Relaxed structures from a DFT study of the reaction Co(CH2CHCH2)(CO)* → Co(CO)* + CH2CHCH2* on Co/Si-terminated CoSi(100) precovered with 12.8 Si per nm²

They can include metastable forms and reference structures, such as a clean host or a free molecule. Learned potentials proposed many of the starting structures, and made any amorphous part.

A slab (Co48Si63), relaxed in rev-vdW-DF2 with the first 48 atoms held:
111
Lattice="12.4992 0 0 -3.1248 9.3744 0 0 0 27.5" pbc="T T F"
Co 0 2.219 6
Co 6.25 2.219 6
Co 3.125 5.344 6
Co 9.374 5.344 6
Co 0 8.469 6
Co 6.25 8.469 6
Si 0.983 0 6.055
Si 7.232 0 6.055
Si 4.107 3.125 6.055
Si 10.357 3.125 6.055
Si 0.983 6.25 6.055
Si 7.232 6.25 6.055
Si 4.687 0.58 6.874
Si 10.937 0.58 6.874
Co 2.468 1.562 6.929
Co 8.718 1.562 6.929
Si 1.562 3.704 6.874
Si 7.812 3.704 6.874
Co -0.657 4.687 6.929
Co 5.593 4.687 6.929
Si -1.562 6.829 6.874
Si 4.687 6.829 6.874
Co 2.468 7.812 6.929
Co 8.718 7.812 6.929
Co 4.687 2.468 8.21
Co 10.937 2.468 8.21
Co 1.562 5.593 8.21
Co 7.812 5.593 8.21
Co -1.562 8.718 8.21
Co 4.687 8.718 8.21
Si 0.58 1.562 8.264
Si 6.829 1.562 8.264
Si 3.704 4.687 8.264
Si 9.954 4.687 8.264
Si 0.58 7.812 8.264
Si 6.829 7.812 8.264
Co 5.344 0 9.138
Co 11.594 0 9.138
Si 3.125 0.983 9.084
Si 9.374 0.983 9.084
Co 2.219 3.125 9.138
Co 8.469 3.125 9.138
Si 0 4.107 9.084
Si 6.25 4.107 9.084
Co -0.906 6.25 9.138
Co 5.344 6.25 9.138
Si 3.125 7.232 9.084
Si 9.374 7.232 9.084
Si 7.24 0.01 10.448
Co 0.043 2.224 10.409
Co 6.24 2.232 10.427
Co 3.125 5.327 10.435
Co 9.363 5.354 10.432
Co -0.004 8.472 10.424
Co 6.275 8.457 10.402
Si 0.984 0.012 10.48
Si 4.099 3.119 10.523
Si 10.369 3.145 10.455
Si 0.984 6.237 10.496
Si 7.225 6.237 10.508
Si 4.687 0.57 11.303
Si 10.961 0.572 11.259
Co 8.724 1.572 11.288
Si 1.587 3.717 11.319
Si 7.806 3.686 11.307
Co -0.654 4.706 11.331
Si -1.588 6.812 11.313
Si 4.702 6.817 11.277
Co 2.477 7.802 11.31
Co 2.463 1.56 11.403
Co 5.577 4.68 11.412
Co 8.699 7.798 11.392
Co 10.973 2.455 12.526
Co 4.726 8.723 12.523
Co -1.592 8.659 12.603
Co 4.705 2.38 12.678
Co 7.811 5.495 12.671
Co 1.544 5.62 12.723
Si 0.597 7.852 12.69
Si 0.593 1.539 12.807
Si 6.874 1.543 12.759
Si 3.706 4.681 12.802
Si 9.993 4.691 12.787
Si 6.817 7.795 12.774
Si 9.432 0.907 13.382
Si 0.018 3.976 13.422
Si 3.21 7.192 13.43
Co 8.55 3.026 13.524
Co 2.313 9.283 13.516
Co 8.44 9.34 13.524
Co 2.247 3.084 13.595
Si 6.308 4.026 13.638
Co 5.333 6.244 13.569
Si 9.347 7.176 13.639
Si 3.194 0.878 13.653
Co -0.949 6.351 13.685
Si -1.067 8.494 14.923
Si 8.042 5.787 15.043
Si 0.865 6.339 15.019
Si 4.86 2.813 15.058
Si 0.1 0.499 15.518
Si 6.178 0.913 15.472
Si 8.481 1.706 15.547
Si 0.936 2.867 15.54
Si 9.336 3.896 15.541
Si -0.833 4.66 15.579
Si 4.076 6.269 15.595
Si 6.241 7.103 15.634
Si 2.379 8.044 15.636
Si 7.155 9.338 15.562
Si 2.99 4.051 15.688
